Relaxed crystal structures

ZrCoSi3 (Cmmm), relaxed in r2SCAN:
{"group": "Cmmm", "cell": {"a": 3.836, "b": 20.444, "c": 3.787}, "sites": [["Zr", "4i", 0, 0.1716, 0], ["Co", "4j", 0, 0.3876, 0.5], ["Si", "4i", 0, 0.4421, 0], ["Si", "4j", 0, 0.0581, 0.5], ["Si", "4j", 0, 0.2826, 0.5]]}

ZrCoGe3 (Pbcm), relaxed in r2SCAN:
{"group": "Pbcm", "cell": {"a": 11.302, "b": 5.393, "c": 5.328}, "sites": [["Zr", "4d", 0.194, 0.0024, 0.25], ["Co", "4c", 0.3962, 0.25, 0], ["Ge", "4c", 0.0011, 0.25, 0], ["Ge", "4d", 0.2776, 0.5184, 0.25], ["Ge", "4d", 0.4421, 0.8964, 0.25]]}

ZrCoGe3 (Cmmm), relaxed in r2SCAN:
{"group": "Cmmm", "cell": {"a": 4.008, "b": 21.052, "c": 3.904}, "sites": [["Zr", "4i", 0, 0.1708, 0], ["Co", "4j", 0, 0.3871, 0.5], ["Ge", "4i", 0, 0.4412, 0], ["Ge", "4j", 0, 0.0595, 0.5], ["Ge", "4j", 0, 0.283, 0.5]]}

YZrGa3 (Cmmm), relaxed in r2SCAN:
{"group": "Cmmm", "cell": {"a": 4.024, "b": 24.922, "c": 4.054}, "sites": [["Y", "4i", 0, 0.3114, 0], ["Zr", "4j", 0, 0.0845, 0.5], ["Ga", "2a", 0, 0, 0], ["Ga", "2c", 0.5, 0, 0.5], ["Ga", "4i", 0, 0.4229, 0], ["Ga", "4j", 0, 0.2177, 0.5]]}
